Relaxed point defects in Bi6SeO12 (R-3)

Each is one defect in a periodic cell, named by the atoms that it adds and removes. Nearby atoms may have rearranged, and its site needn't be the most stable one. Unless it was free, the lattice is the bulk crystal's, which may come from another functional.

One interstitial Se atom (Bi24O48Se5, charge +4), loosely relaxed in r2SCAN:
77
Lattice="-5.2062 9.0173 0 5.2062 9.0173 0 0 6.0116 -12.2477" pbc="T T T"
Bi 1.439 13.812 -12.215
Bi -2.214 12.448 -12.087
O -1.21 10.563 -11.727
O 1.874 11.731 -11.727
O -0.668 13.965 -11.67
O 3.692 15.289 -11.468
O -4.331 15.909 -11.097
O 0.432 22.336 -10.825
O -1.049 16.905 -10.2
O 1.519 17.592 -10.148
O -0.333 19.451 -10.083
Se 0.207 5.747 -9.918
O -1.886 12.408 -9.777
O 0.769 10.04 -9.665
O 1.262 13.67 -9.684
Bi -1.353 10.246 -9.268
Bi -0.812 14.194 -9.273
Bi 2.239 11.794 -9.239
Se 0.02 17.911 -9.164
Bi 1.848 8.157 -8.978
Bi 2.617 15.771 -9.011
O -3.573 14.692 -8.926
Bi -4.392 12.063 -8.829
O -0.887 8.102 -8.58
O 4.045 12.963 -8.481
O 0.547 16.42 -8.197
O -1.494 18.182 -8.124
O 0.962 18.924 -8.005
O -0.951 10.899 -7.138
O 1.545 11.826 -7.095
O -0.478 13.524 -7.114
O 1.322 7.619 -6.832
O 3.231 15.378 -6.837
O -4.479 13.062 -6.588
Bi -0.781 8.226 -6.284
Bi 3.732 13.255 -6.269
Bi -2.986 14.598 -6.225
Se 0.006 12.078 -6.115
Bi 2.947 9.473 -5.926
Bi -3.597 10.715 -5.854
Bi 0.746 15.702 -5.928
O 4.582 10.896 -5.618
O -1.294 16.487 -5.59
O -3.162 8.579 -5.452
O 0.527 10.663 -5.09
O -1.544 12.36 -5.122
O 0.932 13.279 -5.049
O 1.591 5.782 -4.153
O -0.942 4.931 -4.092
O -0.498 7.495 -4.082
O 3.286 9.411 -3.665
O -3.921 10.548 -3.629
O 0.671 16.098 -3.644
Bi 4.416 11.358 -3.357
Bi -1.602 16.227 -3.309
Bi -2.909 8.52 -3.211
Se -0.012 6.069 -3.07
Bi 0.77 9.892 -2.999
Bi -2.247 12.476 -2.974
Bi 1.488 13.827 -2.926
O -1.292 10.523 -2.507
O 1.965 11.695 -2.473
O -0.672 13.943 -2.412
O 0.57 4.576 -2.109
O 1.073 7.185 -2.103
O -1.443 6.35 -2.008
O -0.562 1.651 -1.166
O 4.069 7.902 -1.195
O -3.943 8.746 -1.047
O 0.648 10.219 -0.571
Se 4.929 9.172 -0.455
O -1.902 12.403 -0.489
O 1.268 13.573 -0.478
Bi -1.456 10.28 -0.166
Bi 2.246 11.673 -0.151
Bi -0.789 14.198 -0.097
Bi 0.807 3.941 -0.004

One interstitial Se atom (Bi24O48Se5, charge +3, atomic moments summing to 0.9 μB), loosely relaxed in r2SCAN:
77
Lattice="-5.2062 9.0173 0 5.2062 9.0173 0 0 6.0116 -12.2477" pbc="T T T"
Bi 0.814 9.948 -12.231
Bi 1.438 13.833 -12.207
Bi -2.21 12.429 -12.102
O -1.204 10.555 -11.715
O 1.885 11.728 -11.725
O -0.697 13.971 -11.644
O 3.366 15.445 -11.285
O -4.578 13.434 -10.848
O -4.06 16.114 -10.848
O -1.108 16.976 -10.191
O 1.504 17.53 -10.185
O -0.257 19.482 -10.138
Se 0.353 5.852 -9.93
O -1.893 12.381 -9.753
O 0.766 10.066 -9.731
O 1.263 13.689 -9.688
Bi -1.353 10.224 -9.26
Bi -0.824 14.182 -9.26
Bi 2.253 11.812 -9.246
Se 0.034 17.939 -9.16
Bi 2.663 15.75 -9.11
Bi 1.823 8.23 -8.908
Bi -4.401 12.112 -8.844
O -3.54 14.706 -8.786
O -0.77 8.049 -8.584
O 4.028 13.047 -8.528
O 0.476 16.446 -8.215
O -1.394 18.351 -8.123
O 1.104 18.935 -8.075
O -0.968 10.9 -7.149
O 1.524 11.803 -7.122
O -0.487 13.512 -7.117
O 3.292 15.355 -6.765
O 1.275 7.556 -6.653
O -4.505 13.056 -6.581
Bi -0.788 8.178 -6.256
Bi 3.717 13.27 -6.267
Bi -3.019 14.593 -6.213
Se 0.002 12.062 -6.122
Bi 0.752 15.719 -5.976
Bi 2.965 9.463 -5.942
Bi -3.6 10.716 -5.883
O 4.6 10.857 -5.61
O -1.284 16.482 -5.635
O -3.246 8.583 -5.491
O 0.526 10.633 -5.113
O -1.537 12.336 -5.115
O 0.941 13.247 -5.067
O -0.971 4.911 -4.078
O 1.568 5.708 -4.123
O -0.492 7.477 -4.067
O 3.272 9.383 -3.691
O 0.652 16.082 -3.663
O -3.912 10.558 -3.63
Bi 4.415 11.336 -3.349
Bi -1.615 16.193 -3.335
Bi -2.932 8.516 -3.225
Se -0.01 6.045 -3.064
Bi 0.753 9.874 -3.02
Bi -2.259 12.45 -2.987
Bi 1.485 13.806 -2.942
O -1.302 10.503 -2.514
O 1.944 11.672 -2.515
O -0.683 13.931 -2.431
O 0.532 4.553 -2.092
O 1.079 7.149 -2.102
O -1.45 6.352 -2.005
O 3.923 7.883 -1.181
O -3.961 8.726 -1.181
O 4.539 10.58 -1.203
O 0.632 10.212 -0.581
Se 4.907 9.084 -0.471
O -1.887 12.404 -0.499
O 1.274 13.57 -0.519
Bi 2.27 11.623 -0.165
Bi -1.47 10.276 -0.142
Bi -0.766 14.183 -0.111

O in place of one Bi atom (Bi23O49Se4, charge +1), loosely relaxed in r2SCAN:
76
Lattice="-5.2062 9.0173 0 5.2062 9.0173 0 0 6.0116 -12.2477" pbc="T T T"
Bi 1.494 13.774 -12.192
Bi 0.773 9.802 -12.07
Bi -2.236 12.421 -12.076
O 1.903 11.675 -11.661
O -0.655 13.94 -11.702
O -1.283 10.451 -11.538
O -4.591 13.586 -11.335
O 3.803 15.248 -11.301
O -4.07 16.189 -11.285
O -1.084 16.781 -10.223
O 1.396 17.655 -10.202
O -0.628 19.383 -10.223
O -1.978 12.438 -9.782
O 1.256 13.589 -9.79
O 0.719 10.225 -9.631
Bi 2.278 11.703 -9.293
Bi -0.765 14.338 -9.336
Bi 1.358 7.735 -9.155
Se -0.102 17.994 -9.217
Bi -1.395 10.329 -9.123
Bi -4.456 12.889 -9.11
Bi 2.878 15.558 -9.11
O -0.73 7.95 -8.814
O 3.969 13.67 -8.561
O -3.373 14.697 -8.583
O 0.412 16.442 -8.205
O -1.552 18.25 -8.167
O 0.915 19.117 -8.212
O -0.853 11.472 -7.214
O 1.682 12.079 -7.091
O -0.247 13.983 -7.016
O -4.482 12.98 -6.752
O 2.587 15.236 -6.838
Bi 3.613 13.348 -6.242
Bi -2.908 14.414 -6.186
O 1.145 7.351 -6.102
Bi -3.84 10.724 -6.148
Se 0.156 12.3 -6.058
Bi 0.689 15.798 -6.113
Bi 2.897 9.424 -6.047
O 4.45 10.884 -5.652
O -1.328 16.414 -5.698
O -0.192 7.085 -5.587
O 1.592 17.634 -5.621
O 0.68 10.937 -5.076
O 1.207 13.541 -5.067
O -1.283 12.696 -5.042
O -0.244 7.394 -4.219
O -0.961 4.794 -4.008
O 1.612 5.411 -4.014
O 0.653 16.021 -3.82
O 3.308 9.322 -3.722
O -3.948 10.54 -3.696
Bi -2.977 8.622 -3.345
Bi 4.424 11.175 -3.163
Bi -1.534 16.211 -3.183
Se 0.11 5.811 -2.982
Bi 0.778 9.954 -3.025
Bi -2.245 12.458 -2.967
Bi 1.563 13.881 -2.863
O -1.311 10.437 -2.629
O 1.943 11.724 -2.491
O -0.621 13.902 -2.415
O 1.194 7.001 -2.084
O 0.521 4.391 -1.975
O -1.299 6.351 -2.029
O -3.67 8.73 -1.158
O -0.946 16.851 -1.127
O -0.434 1.467 -1.044
O 0.642 10.165 -0.672
O -1.959 12.361 -0.596
O 1.276 13.521 -0.42
Bi -1.552 10.219 -0.17
Bi -0.785 14.17 -0.082
Se 0.029 18.004 -0.09
Bi 2.219 11.595 -0.041

O in place of one Bi atom (Bi23O49Se4, charge +3), loosely relaxed in r2SCAN:
76
Lattice="-5.2062 9.0173 0 5.2062 9.0173 0 0 6.0116 -12.2477" pbc="T T T"
Bi 1.51 13.754 -12.162
Bi 0.773 9.744 -12.077
Bi -2.236 12.419 -12.071
O -0.637 13.91 -11.761
O 1.9 11.643 -11.621
O -1.277 10.433 -11.527
O 3.845 15.216 -11.257
O -4.466 13.639 -11.25
O -4.048 16.248 -11.247
O -1.14 16.839 -10.197
O 1.361 17.666 -10.212
O -0.658 19.422 -10.193
O -1.999 12.458 -9.823
O 1.306 13.592 -9.804
O 0.792 10.11 -9.622
Bi -0.746 14.378 -9.389
Bi 2.307 11.667 -9.321
Bi -1.393 10.3 -9.184
Se -0.119 18.004 -9.21
Bi 1.386 7.792 -9.12
Bi -4.344 12.897 -9.067
Bi 2.91 15.541 -9.098
O -0.724 7.978 -8.796
O 4.083 13.727 -8.472
O -3.128 14.67 -8.363
O 0.383 16.462 -8.194
O 0.9 19.141 -8.219
O -1.583 18.281 -8.131
O -0.883 11.513 -7.304
O 1.63 12.108 -7.063
O -0.389 14.04 -7.092
O 2.555 15.208 -6.834
O -4.338 13.004 -6.659
Bi 3.621 13.369 -6.272
O 1.098 7.236 -6.207
Bi -2.816 14.402 -6.156
Bi -3.836 10.683 -6.14
Se 0.086 12.354 -6.145
Bi 0.667 15.771 -6.103
Bi 2.936 9.408 -6.024
O 4.443 10.886 -5.682
O -1.455 16.239 -5.735
O -0.152 7.041 -5.61
O 1.559 17.607 -5.62
O -1.533 12.856 -5.23
O 1.017 13.622 -5.103
O 0.385 11.08 -5.022
O -0.128 7.411 -4.264
O -0.83 4.798 -4.067
O 1.78 5.454 -4.071
O 0.615 16.03 -3.829
O 3.35 9.304 -3.749
O -3.959 10.533 -3.695
Bi -3.013 8.618 -3.321
Bi 4.419 11.145 -3.146
Bi -1.535 16.207 -3.109
Se 0.126 5.807 -2.973
Bi 0.72 9.978 -2.993
Bi -2.315 12.462 -2.946
Bi 1.486 13.861 -2.859
O -1.366 10.39 -2.585
O 1.932 11.725 -2.533
O -0.669 13.891 -2.438
O -1.266 6.301 -2.063
O 1.223 6.973 -2.099
O 0.631 4.381 -2.03
O -3.623 8.775 -1.111
O -0.848 16.805 -1.062
O -0.434 1.448 -1.02
O 0.641 10.151 -0.704
O -2.007 12.356 -0.609
O 1.251 13.503 -0.468
Bi -1.585 10.202 -0.18
Bi -0.807 14.148 -0.072
Se -5.139 8.988 -0.044
Bi 2.194 11.588 -0.043

O in place of one Bi atom (Bi23O49Se4, charge -1), loosely relaxed in r2SCAN:
76
Lattice="-5.2062 9.0173 0 5.2062 9.0173 0 0 6.0116 -12.2477" pbc="T T T"
Bi 1.482 13.744 -12.178
Bi 0.757 9.766 -12.084
Bi -2.233 12.413 -12.115
O 1.911 11.647 -11.701
O -0.653 13.904 -11.727
O -1.287 10.461 -11.635
O -4.601 13.614 -11.295
O 3.831 15.325 -11.286
O -4.048 16.253 -11.228
O -1.085 16.965 -10.235
O 1.439 17.794 -10.232
O -0.538 19.553 -10.21
O -1.898 12.387 -9.762
O 1.241 13.517 -9.794
O 0.69 10.141 -9.71
Bi 2.294 11.626 -9.3
Bi -0.775 14.218 -9.294
Se -0.055 18.074 -9.212
Bi 1.382 7.75 -9.116
Bi -1.431 10.239 -9.136
Bi -4.456 12.861 -9.094
Bi 2.888 15.509 -9.115
O -0.721 7.903 -8.8
O 3.909 13.528 -8.697
O -3.331 14.697 -8.586
O 0.435 16.614 -8.239
O -1.512 18.416 -8.176
O 0.984 19.219 -8.192
O -0.922 11.071 -7.126
O 1.598 11.887 -7.139
O -0.399 13.63 -7.149
O 2.747 15.213 -6.947
O -4.571 13.112 -6.763
Bi 3.582 13.337 -6.282
Bi -2.946 14.479 -6.178
O 1.038 7.367 -6.141
Bi -3.772 10.731 -6.075
Se 0.068 12.154 -6.117
Bi 0.729 15.857 -6.119
Bi 2.884 9.451 -6.037
O -0.28 7.1 -5.592
O 4.513 10.814 -5.562
O -1.477 16.512 -5.592
O -3.434 8.686 -5.535
O 0.614 10.797 -5.077
O -1.401 12.527 -5.089
O 1.116 13.361 -5.125
O -0.288 7.421 -4.217
O -1.03 4.825 -4.058
O 1.538 5.439 -4.022
O 3.236 9.398 -3.629
O -3.92 10.577 -3.606
O 0.647 16.171 -3.587
Bi -2.97 8.631 -3.289
Bi 4.438 11.207 -3.169
Bi -1.503 16.303 -3.209
Se 0.049 5.827 -2.999
Bi 0.765 9.944 -3.017
Bi -2.251 12.464 -2.973
Bi 1.5 13.853 -2.961
O -1.28 10.524 -2.549
O 1.914 11.724 -2.5
O -0.644 13.907 -2.477
O -1.413 6.336 -2.066
O 1.08 7.016 -2.068
O 0.431 4.408 -2.002
O -3.644 8.785 -1.072
O -0.94 16.923 -1.098
O -0.397 1.521 -1.021
O 0.662 10.164 -0.6
O -1.934 12.401 -0.566
O 1.275 13.557 -0.497
Se -5.159 9.019 -0.064
Bi -1.513 10.277 -0.118
Bi 2.236 11.623 -0.07
Bi -0.778 14.226 -0.108

O in place of one Bi atom (Bi23O49Se4, charge -3), loosely relaxed in r2SCAN:
76
Lattice="-5.2062 9.0173 0 5.2062 9.0173 0 0 6.0116 -12.2477" pbc="T T T"
Bi 1.469 13.761 -12.153
Bi -2.29 12.427 -12.068
Bi 0.757 9.807 -12.018
O 1.897 11.639 -11.672
O -0.7 13.929 -11.685
O -1.295 10.454 -11.579
O -4.173 15.925 -11.39
O 3.709 15.13 -11.33
O 0.47 22.389 -11.346
O -0.927 16.964 -10.299
O 1.561 17.838 -10.204
O -0.431 19.561 -10.223
O 1.202 13.53 -9.768
O -1.917 12.398 -9.709
O 0.662 10.268 -9.64
Bi 1.484 7.811 -9.284
Bi 2.288 11.688 -9.266
Bi -0.828 14.222 -9.231
Se 0.009 18.112 -9.226
O -0.674 7.924 -9.056
Bi -1.441 10.225 -9.089
Bi -4.462 12.898 -9.06
Bi 2.936 15.52 -9.105
O 3.885 13.541 -8.711
O -3.357 14.74 -8.706
O 0.477 16.66 -8.242
O -1.484 18.431 -8.246
O 1.018 19.251 -8.16
O 1.509 7.953 -7.169
O -0.948 11.083 -7.081
O 1.583 11.876 -7.135
O -0.403 13.634 -7.114
O 2.898 15.304 -6.862
O 0.536 4.262 -6.753
Bi 3.55 13.337 -6.239
Bi 2.805 9.456 -6.146
Se 0.027 12.171 -6.092
Bi -3.385 15.045 -6.139
Bi 0.732 15.895 -6.129
Bi -3.758 10.819 -6.043
O -1.446 16.561 -5.592
O 4.572 10.889 -5.522
O 1.714 17.773 -5.549
O 0.65 10.797 -5.075
O 1.118 13.362 -5.117
O 0.494 7.545 -5.041
O -1.371 12.504 -5.032
O -1.112 4.729 -3.965
O -0.44 7.254 -4.006
O 1.417 5.309 -3.925
O 0.622 16.159 -3.663
O 3.212 9.348 -3.562
O -3.889 10.558 -3.557
Bi -2.976 8.599 -3.292
Bi -1.543 16.248 -3.257
Bi 4.422 11.158 -3.184
Bi 0.792 9.895 -3.081
Bi -2.245 12.448 -2.961
Bi 1.522 13.838 -2.96
Se 0.011 5.758 -2.9
O -1.254 10.506 -2.528
O 1.885 11.697 -2.52
O -0.633 13.883 -2.46
O -1.457 6.255 -1.97
O 0.349 4.303 -1.891
O 1.098 6.873 -1.947
O -3.741 8.48 -1.171
O 4.701 10.307 -1.104
O -1.05 16.715 -1.115
O 0.683 10.161 -0.576
O -1.971 12.379 -0.561
O 1.296 13.536 -0.511
Bi -1.466 10.274 -0.144
Bi 2.264 11.616 -0.073
Bi -0.761 14.255 -0.117
Se -0.02 17.89 -0.104

O in place of one Bi atom (Bi23O49Se4, charge -5), loosely relaxed in r2SCAN:
76
Lattice="-5.2062 9.0173 0 5.2062 9.0173 0 0 6.0116 -12.2477" pbc="T T T"
Bi -2.364 12.487 -12.196
Bi 1.596 13.86 -12.179
Bi 0.784 9.709 -12.148
O -1.255 10.506 -11.874
O 1.85 11.653 -11.866
O -0.621 13.861 -11.826
O 3.793 15.281 -11.326
O -4.137 16.036 -11.249
O 0.449 22.467 -11.236
O -1.041 16.937 -10.261
O 1.46 17.767 -10.197
O -0.502 19.5 -10.199
O 1.214 13.451 -9.658
O 0.619 10.233 -9.571
O -1.881 12.343 -9.587
Bi 2.261 11.605 -9.316
Bi -0.776 14.158 -9.303
Se -0.047 18.038 -9.213
Bi 1.386 7.776 -9.051
Bi -4.45 12.804 -9.093
Bi 2.85 15.504 -9.148
Bi -1.435 10.27 -9.016
O -0.758 7.884 -8.879
O 3.904 13.497 -8.722
O -3.305 14.652 -8.735
O 0.416 16.564 -8.247
O -1.552 18.354 -8.189
O 0.946 19.16 -8.161
O 1.672 11.853 -7.191
O -0.428 13.59 -7.174
O -0.866 10.985 -7.042
O 2.767 15.226 -7
O 1.374 7.559 -6.848
O -4.602 13.239 -6.787
Bi 3.539 13.316 -6.371
Bi -2.967 14.688 -6.352
Se 0.108 12.144 -6.073
Bi 0.706 15.8 -6.103
Bi 2.85 9.386 -6.047
Bi -3.813 10.768 -6.033
O 4.497 10.895 -5.64
O -1.428 16.495 -5.55
O 1.526 17.734 -5.542
O 1.181 13.373 -5.22
O -1.29 12.506 -5.055
O 0.748 10.853 -5.048
O -1.367 7.625 -4.843
O -0.978 4.938 -4.133
O 1.571 5.615 -4.101
O -0.214 7.586 -3.974
O -3.838 10.704 -3.724
O 0.721 16.004 -3.657
O 3.331 9.38 -3.633
Bi -2.862 8.444 -3.374
Se 0.095 5.884 -3.187
Bi 4.53 11.252 -3.141
Bi -1.582 16.291 -3.145
Bi 0.906 9.892 -2.905
Bi -2.26 12.364 -2.921
Bi 1.493 13.915 -2.91
O -1.25 10.446 -2.442
O -0.666 13.959 -2.353
O 2.122 11.669 -2.312
O -2.124 6.451 -2.079
O 1.515 7.699 -2.053
O 0.728 3.91 -2.014
O -0.379 1.399 -1.08
O -0.939 16.803 -1.057
O -3.68 8.581 -0.989
O 0.706 10.176 -0.541
O -1.924 12.338 -0.546
O 1.271 13.572 -0.477
Bi -1.476 10.206 -0.124
Bi -0.814 14.233 -0.092
Se -5.135 8.945 -0.029
Bi 2.341 11.683 -0.047

O in place of one Bi atom (Bi23O49Se4, charge +2, atomic moments summing to 0.9 μB), loosely relaxed in r2SCAN:
76
Lattice="-5.2062 9.0173 0 5.2062 9.0173 0 0 6.0116 -12.2477" pbc="T T T"
Bi 1.474 13.786 -12.16
Bi 0.76 9.77 -11.981
Bi -2.304 12.433 -12.033
O 1.855 11.664 -11.662
O -0.691 13.953 -11.642
O -1.308 10.409 -11.496
O -4.56 13.498 -11.321
O 3.803 15.14 -11.282
O -4.095 16.104 -11.286
O -0.978 16.672 -10.227
O 1.482 17.654 -10.167
O -0.609 19.295 -10.224
O -2.071 12.417 -9.798
O 1.254 13.593 -9.787
O 0.709 10.214 -9.61
Bi 2.259 11.703 -9.302
Bi -0.786 14.331 -9.331
Bi 1.351 7.681 -9.151
Se -0.051 17.951 -9.201
Bi -1.429 10.298 -9.145
Bi -4.453 12.821 -9.057
Bi 2.874 15.523 -9.087
O -0.743 7.947 -8.846
O 3.95 13.618 -8.46
O -3.375 14.653 -8.549
O 0.484 16.427 -8.191
O -1.532 18.158 -8.183
O 0.913 19.111 -8.189
O -0.864 11.615 -7.28
O 1.674 12.129 -7.097
O -0.271 14.054 -6.937
O 2.579 15.208 -6.802
O -4.373 12.89 -6.723
O 1.109 7.494 -6.382
Bi 3.501 13.309 -6.248
Bi -2.899 14.383 -6.169
Bi 2.979 9.39 -6.078
Bi -3.778 10.704 -6.114
Bi 0.705 15.817 -6.087
O -0.254 7.631 -5.961
Se 0.121 12.335 -6.047
O -1.312 16.436 -5.687
O 4.524 10.814 -5.625
O 1.684 17.596 -5.606
O 0.562 10.927 -5.126
O -1.353 12.738 -5.054
O 1.219 13.495 -5.03
O -0.346 7.971 -4.703
O -0.937 5.067 -4.037
O 1.554 5.551 -4
O 0.661 16 -3.819
O 3.309 9.297 -3.67
O -3.921 10.494 -3.653
Bi -2.956 8.58 -3.325
Bi -1.519 16.198 -3.169
Bi 4.447 11.082 -3.145
Bi 0.788 9.983 -3.046
Se 0.133 5.774 -2.862
Bi -2.235 12.422 -2.927
Bi 1.553 13.871 -2.833
O -1.299 10.462 -2.63
O 1.967 11.729 -2.517
O -0.61 13.857 -2.391
O 1.163 7.078 -2.133
O -1.245 6.422 -1.997
O 0.52 4.382 -1.923
O -3.669 8.65 -1.14
O -0.937 16.755 -1.102
O -0.465 1.377 -1.044
O 0.653 10.138 -0.675
O -1.982 12.343 -0.579
O 1.279 13.499 -0.405
Bi -1.536 10.193 -0.161
Bi -0.785 14.145 -0.063
Se 0.043 17.927 -0.07
Bi 2.24 11.576 -0.034

O in place of one Bi atom (Bi23O49Se4, charge -2, atomic moments summing to 0.9 μB), loosely relaxed in r2SCAN:
76
Lattice="-5.2062 9.0173 0 5.2062 9.0173 0 0 6.0116 -12.2477" pbc="T T T"
Bi 1.469 13.749 -12.192
Bi 0.753 9.749 -12.056
Bi -2.255 12.396 -12.076
O 1.872 11.637 -11.717
O -0.682 13.924 -11.743
O -1.291 10.422 -11.621
O 3.714 15.217 -11.314
O -4.189 16.067 -11.311
O 0.503 22.495 -11.324
O -1.01 16.908 -10.272
O 1.482 17.802 -10.188
O -0.537 19.507 -10.215
O -1.853 12.368 -9.758
O 1.247 13.534 -9.842
O 0.674 10.198 -9.678
Bi 2.286 11.655 -9.316
Bi -0.785 14.235 -9.305
Se -0.053 18.056 -9.213
Bi 1.43 7.728 -9.09
Bi -1.416 10.228 -9.072
Bi -4.468 12.83 -9.118
Bi 2.929 15.503 -9.103
O -0.709 7.92 -8.913
O 3.909 13.509 -8.726
O -3.257 14.617 -8.721
O 0.423 16.606 -8.229
O -1.563 18.352 -8.211
O 0.928 19.21 -8.161
O 1.584 11.958 -7.175
O -0.899 11.084 -7.088
O -0.426 13.667 -7.138
O 1.43 7.548 -6.896
O 2.897 15.248 -6.872
O -4.603 13.186 -6.804
Bi 3.576 13.3 -6.296
Bi -3.008 14.642 -6.299
Bi 2.807 9.339 -6.093
Bi -3.795 10.75 -6.057
Se 0.072 12.194 -6.105
Bi 0.786 15.87 -6.102
O -3.414 8.722 -5.532
O 4.527 10.768 -5.547
O -1.4 16.522 -5.522
O 0.711 10.888 -5.056
O -1.346 12.547 -5.058
O 1.146 13.423 -5.136
O 0.266 8.094 -4.608
O -0.657 7.235 -4.213
O 1.418 5.49 -4.093
O -1.084 4.737 -4.024
O 3.164 9.353 -3.577
O -3.912 10.584 -3.592
O 0.636 16.186 -3.609
Bi -2.991 8.65 -3.264
Bi 4.397 11.162 -3.193
Bi -1.535 16.263 -3.217
Se 0.021 5.748 -2.968
Bi 0.806 10.004 -3.02
Bi -2.246 12.469 -2.985
Bi 1.547 13.888 -2.948
O -1.282 10.543 -2.556
O 1.959 11.765 -2.478
O -0.621 13.883 -2.446
O 0.99 6.968 -2.072
O 0.484 4.333 -2.008
O -1.453 6.161 -1.995
O -0.49 1.421 -1.064
O -3.717 8.65 -1.117
O -1.008 16.821 -1.101
O 0.649 10.195 -0.581
O -1.967 12.387 -0.577
O 1.284 13.557 -0.47
Bi -1.511 10.27 -0.139
Bi -0.772 14.236 -0.12
Se -0.006 17.978 -0.07
Bi 2.257 11.622 -0.036

O in place of one Bi atom (Bi23O49Se4, charge -4, atomic moments summing to 0.9 μB), loosely relaxed in r2SCAN:
76
Lattice="-5.2062 9.0173 0 5.2062 9.0173 0 0 6.0116 -12.2477" pbc="T T T"
Bi -2.386 12.505 -12.176
Bi 1.598 13.909 -12.154
Bi 0.725 9.807 -12.136
O -1.292 10.555 -11.938
O 1.851 11.682 -11.871
O -0.634 13.879 -11.76
O 3.752 15.339 -11.321
O -4.173 16.126 -11.295
O 0.45 22.562 -11.274
O -0.993 16.93 -10.231
O 1.491 17.797 -10.168
O -0.49 19.507 -10.203
O 0.589 10.224 -9.728
O 1.226 13.445 -9.629
O -1.884 12.314 -9.549
Bi 2.263 11.59 -9.334
Bi -0.767 14.13 -9.293
Se -0.017 18.051 -9.195
Bi 1.397 7.747 -9.083
Bi -4.469 12.8 -9.12
Bi 2.858 15.511 -9.095
Bi -1.444 10.242 -8.985
O -0.731 7.87 -8.838
O -3.303 14.643 -8.771
O 3.872 13.473 -8.732
O 0.467 16.6 -8.201
O -1.518 18.361 -8.184
O 0.962 19.225 -8.147
O 1.675 11.809 -7.21
O -0.429 13.53 -7.139
O -0.832 10.924 -7.021
O 1.417 7.531 -6.885
O 2.822 15.224 -6.93
O -4.593 13.188 -6.842
Bi 3.534 13.254 -6.388
Bi -2.961 14.633 -6.389
Bi 2.815 9.326 -6.069
Se 0.144 12.106 -6.065
Bi 0.716 15.807 -6.076
Bi -3.821 10.733 -6.004
O 4.493 10.839 -5.595
O -1.439 16.447 -5.517
O 1.557 17.704 -5.511
O 1.208 13.342 -5.217
O 0.799 10.819 -5.057
O -1.262 12.44 -5.018
O -1.148 7.96 -4.824
O 0.049 7.66 -4.341
O -0.98 4.865 -4.147
O 1.609 5.496 -4.105
O 3.254 9.346 -3.642
O -3.897 10.604 -3.609
O 0.665 16.015 -3.603
Bi -2.959 8.484 -3.234
Bi 4.425 11.175 -3.203
Se 0.154 5.683 -3.15
Bi -1.607 16.264 -3.13
Bi -2.203 12.318 -2.951
Bi 0.894 9.853 -2.903
Bi 1.51 13.907 -2.889
O -1.277 10.392 -2.419
O -0.674 13.893 -2.381
O 2.098 11.673 -2.317
O 0.602 4.195 -2.126
O -2.166 6.471 -2.046
O 1.485 7.745 -2.017
O -0.462 1.457 -1.083
O -0.967 16.859 -1.064
O -3.7 8.69 -1.047
O 0.7 10.188 -0.521
O -1.939 12.346 -0.545
O 1.261 13.584 -0.489
Bi -1.479 10.226 -0.078
Bi 2.343 11.679 -0.052
Bi -0.819 14.214 -0.1
Se -5.188 9.01 -0.043

O in place of one Se atom (Bi24O49Se3, charge +2), loosely relaxed in r2SCAN:
76
Lattice="-5.2062 9.0173 0 5.2062 9.0173 0 0 6.0116 -12.2477" pbc="T T T"
Bi 0.68 9.713 -12.205
Bi -0.649 20.266 -12.235
Bi -2.445 12.673 -12.113
Bi 1.196 13.753 -12.123
O 4.248 14.87 -12.097
O 1.63 11.586 -11.79
O -1.381 10.191 -11.594
O -0.937 14.268 -11.49
O 3.244 15.559 -11.454
O -3.682 16.915 -11.349
O 0.694 21.844 -11.296
O -1.001 16.687 -10.202
O 1.578 17.546 -10.207
O -0.485 19.274 -10.248
O 0.618 10.106 -9.834
O -1.909 12.364 -9.8
O 1.162 13.492 -9.758
Bi -1.516 10.24 -9.268
Bi 2.18 11.623 -9.316
Bi -0.879 14.222 -9.152
Se 0.044 17.93 -9.192
Bi 1.557 7.858 -9.114
Bi -4.425 12.789 -9.103
O -3.368 14.69 -8.969
Bi 2.861 15.477 -8.981
O 3.884 13.472 -8.763
O -0.693 7.875 -8.659
O 0.6 16.386 -8.187
O -1.41 18.109 -8.156
O 1.046 19.037 -8.21
O -0.859 10.77 -7.125
O 1.656 11.553 -7.144
O -0.301 13.363 -7.097
O 3.169 15.402 -6.764
O 1.259 7.517 -6.615
O -4.559 13.262 -6.636
Bi -0.754 8.217 -6.251
Bi 3.705 13.248 -6.275
Bi -3.737 10.751 -6.058
Se 0.092 11.942 -6.1
Bi -3.017 14.653 -6.138
Bi 2.942 9.48 -6.007
Bi 0.785 15.838 -6.011
O 4.537 10.951 -5.727
O -3.368 8.667 -5.621
O -1.266 16.473 -5.424
O 0.625 10.427 -5.106
O -1.36 12.207 -5.083
O 1.173 13.003 -5.066
O -0.898 4.796 -4.15
O -0.511 7.415 -4.124
O 1.611 5.784 -4.03
O 3.302 9.463 -3.608
O -3.889 10.617 -3.626
O 0.717 16.265 -3.336
Bi -2.8 8.687 -3.162
Bi 4.488 11.445 -3.201
Bi -1.463 16.369 -3.202
Se -0.034 6.026 -3.08
Bi -2.228 12.497 -2.995
Bi 1.496 13.841 -2.965
Bi 0.829 9.867 -2.939
O -1.227 10.565 -2.428
O 1.994 11.691 -2.408
O -0.632 13.96 -2.443
O 0.57 4.436 -2.103
O -1.499 6.163 -2.102
O 0.891 7.157 -2.03
O -0.66 2.309 -1.012
O -2.852 8.79 -0.926
O 3.708 7.898 -0.68
O -2.156 12.342 -0.64
O 1.323 13.537 -0.568
O 0.589 10.165 -0.474
Bi -1.6 10.318 -0.084
Bi 2.351 11.655 -0.145
